Relaxed structures: Fm-3m LaP(100) on P4/nmm LaCuOS(001)

4 cells of LaP(100) on 5 of LaCuOS(001), with [01-1] along [120]; the film is strained by +3.6% and +3.6% in the plane and −0.8% along its normal. The learned potential PET-MAD placed the film on the substrate, for up to three pairs of terminations. DFT then relaxed up to 6 Å on each side of the interface, with the rest of the substrate held and the rest of the film rigid, and the same atoms of each slab alone.

The interface (30 Cu, 62 La, 30 O, 32 P and 30 S atoms), relaxed in r2SCAN+rVV10:
184
Lattice="3.9645 7.929 0 -7.929 3.9645 0 0 0 61.44" pbc="T T F"
Cu -3.971 3.955 6.964
Cu -0.006 3.955 6.964
Cu -3.971 7.919 6.964
Cu -0.006 7.919 6.964
Cu 3.958 7.919 6.964
S 0.002 1.972 7.748
S -3.963 5.936 7.748
S 0.002 5.936 7.748
S -3.963 9.901 7.748
S 0.002 9.901 7.748
La -5.944 3.966 9.5
La -1.98 3.966 9.5
La -5.944 7.93 9.5
La -1.98 7.93 9.5
La 1.984 7.93 9.5
O -7.927 3.965 10.739
O -3.962 3.965 10.739
O 0.003 3.965 10.739
O -3.962 7.929 10.739
O 0.003 7.929 10.739
O -1.981 1.983 10.758
O -5.945 5.948 10.758
O -1.981 5.948 10.758
O 1.984 5.948 10.758
O -1.981 9.912 10.758
La -3.963 1.982 12.018
La 0.002 1.982 12.018
La -3.963 5.947 12.018
La 0.002 5.947 12.018
La -3.963 9.911 12.018
S -5.947 3.965 13.611
S -1.982 3.965 13.611
S 1.982 3.965 13.611
S -1.982 7.929 13.611
S 1.982 7.929 13.611
Cu 0 0 14.959
Cu -1.982 1.982 14.959
Cu -3.965 3.965 14.959
Cu 0 3.965 14.959
Cu -5.947 5.947 14.959
Cu -1.982 5.947 14.959
Cu 1.982 5.947 14.959
Cu -3.965 7.929 14.959
Cu 0 7.929 14.959
Cu -1.982 9.911 14.959
S -3.964 1.982 16.307
S 0 1.982 16.307
S -3.965 5.947 16.307
S 0 5.947 16.307
S -3.965 9.911 16.307
La -5.947 3.965 17.925
La -1.982 3.965 17.925
La 1.982 3.965 17.925
La -1.982 7.929 17.925
La 1.982 7.929 17.925
O 0 0 19.191
O -1.982 1.982 19.191
O -3.965 3.965 19.191
O 0 3.965 19.191
O -5.947 5.947 19.191
O -1.982 5.947 19.191
O 1.982 5.947 19.191
O -3.965 7.929 19.191
O 0 7.929 19.191
O -1.982 9.911 19.191
La -3.964 1.982 20.457
La 0 1.982 20.457
La -3.965 5.947 20.457
La 0 5.947 20.457
La -3.965 9.911 20.457
S -5.947 3.965 22.076
S -1.982 3.965 22.076
S 1.982 3.965 22.076
S -1.982 7.929 22.076
S 1.982 7.929 22.076
Cu 0 0 23.423
Cu -1.982 1.982 23.423
Cu -3.965 3.965 23.423
Cu 0 3.965 23.423
Cu -5.947 5.947 23.423
Cu -1.982 5.947 23.423
Cu 1.982 5.947 23.423
Cu -3.965 7.929 23.423
Cu 0 7.929 23.423
Cu -1.982 9.911 23.423
S -3.964 1.982 24.771
S 0 1.982 24.771
S -3.965 5.947 24.771
S 0 5.947 24.771
S -3.965 9.911 24.771
La -5.929 3.972 26.388
La -1.998 3.969 26.399
La 1.983 3.966 26.382
La -1.987 7.914 26.376
La 1.994 7.924 26.387
O -0.008 3.969 27.63
O -3.972 7.932 27.636
O 0.005 7.92 27.636
O -1.976 9.905 27.63
O -1.991 1.974 27.675
O -7.914 3.958 27.655
O -3.96 3.962 27.68
O -5.942 5.948 27.651
O 1.993 5.946 27.673
O -1.984 5.954 27.667
La -0.001 1.987 28.89
La 0.015 5.951 28.915
La -3.935 9.896 28.921
La -0.034 9.877 28.912
La -3.964 5.974 28.955
S 1.808 3.782 30.6
S -5.796 3.873 30.626
S -2.138 8.093 30.582
S -1.813 4.161 30.651
S 2.035 7.875 30.724
Cu -2.042 2.059 31.67
Cu -3.856 3.805 31.696
Cu 2.238 5.722 31.685
Cu -6.425 5.795 31.736
Cu -1.694 6.212 31.72
La -2.112 9.946 33.274
P -3.135 2.856 33.615
La -0.118 4.025 33.565
P -7.115 5.112 33.742
La -4.124 6.164 33.752
P -1.121 6.871 33.776
La 1.84 7.903 33.755
P -5.038 9.081 33.753
La -3.134 3.015 36.615
P -0.151 4.021 36.599
La -7.082 5.008 36.621
P -4.111 6.018 36.598
La -1.136 7.014 36.641
P -2.11 9.978 36.555
P 1.837 8.006 36.666
La -5.082 9.012 36.654
P -3.117 3.041 39.608
La -0.144 4.032 39.608
P -7.082 5.023 39.608
La -4.109 6.014 39.608
P -1.135 7.005 39.608
La 1.838 7.996 39.608
P -5.1 8.988 39.608
La -2.126 9.979 39.608
La -3.117 3.041 42.609
P -0.144 4.032 42.609
La -7.082 5.023 42.609
P -4.109 6.014 42.609
La -1.135 7.005 42.609
P 1.838 7.996 42.609
La -5.1 8.988 42.609
P -2.126 9.979 42.609
P -3.117 3.041 45.611
La -0.144 4.032 45.611
P -7.082 5.023 45.611
La -4.109 6.014 45.611
P -1.135 7.005 45.611
La 1.838 7.996 45.611
P -5.1 8.988 45.611
La -2.126 9.979 45.611
La -3.117 3.041 48.612
P -0.144 4.032 48.612
La -7.082 5.023 48.612
P -4.109 6.014 48.612
La -1.135 7.005 48.612
P 1.838 7.996 48.612
La -5.1 8.988 48.612
P -2.126 9.979 48.612
P -3.125 3.047 51.596
La -0.141 4.039 51.578
P -7.09 5.029 51.596
La -4.105 6.021 51.578
P -1.143 7.012 51.596
La 1.841 8.003 51.578
P -5.107 8.994 51.596
La -2.123 9.986 51.578
La -3.116 3.051 54.462
P -0.145 4.039 54.535
La -7.08 5.033 54.462
P -4.109 6.022 54.535
La -1.133 7.015 54.462
P 1.837 8.004 54.535
La -5.098 8.997 54.462
P -2.127 9.986 54.535

The strained slab of Fm-3m LaP(100) alone (32 La and 32 P atoms), relaxed in r2SCAN+rVV10:
64
Lattice="3.9645 7.929 0 -7.929 3.9645 0 0 0 34.56" pbc="T T F"
P -3.109 3.034 6.846
P -7.074 5.017 6.846
P -1.127 7 6.846
P -5.092 8.98 6.846
La -0.134 4.024 6.888
La -4.099 6.009 6.888
La 1.848 7.99 6.888
La -2.115 9.972 6.888
La -3.107 3.032 9.78
P -0.135 4.024 9.781
La -7.072 5.014 9.78
P -4.099 6.006 9.781
La -1.125 6.997 9.78
P 1.847 7.988 9.781
La -5.089 8.979 9.78
P -2.117 9.971 9.781
P -3.108 3.029 12.778
La -0.134 4.02 12.778
P -7.072 5.011 12.778
La -4.099 6.003 12.778
P -1.125 6.994 12.778
La 1.848 7.985 12.778
P -5.09 8.976 12.778
La -2.116 9.967 12.778
La -3.108 3.029 15.779
P -0.134 4.02 15.779
La -7.072 5.011 15.779
P -4.099 6.003 15.779
La -1.125 6.994 15.779
P 1.848 7.985 15.779
La -5.09 8.976 15.779
P -2.116 9.967 15.779
P -3.108 3.029 18.781
La -0.134 4.02 18.781
P -7.072 5.011 18.781
La -4.099 6.003 18.781
P -1.125 6.994 18.781
La 1.848 7.985 18.781
P -5.09 8.976 18.781
La -2.116 9.967 18.781
La -3.108 3.029 21.782
P -0.134 4.02 21.782
La -7.072 5.011 21.782
P -4.099 6.003 21.782
La -1.125 6.994 21.782
P 1.848 7.985 21.782
La -5.09 8.976 21.782
P -2.116 9.967 21.782
La -0.131 4.027 24.748
La -4.096 6.01 24.748
La 1.851 7.992 24.748
La -2.113 9.974 24.748
P -3.115 3.035 24.766
P -7.08 5.018 24.766
P -1.133 7 24.766
P -5.098 8.982 24.766
La -3.106 3.039 27.631
La -7.07 5.021 27.631
La -1.124 7.003 27.631
La -5.088 8.986 27.631
P -0.135 4.028 27.705
P -4.1 6.01 27.705
P 1.847 7.992 27.705
P -2.117 9.975 27.705
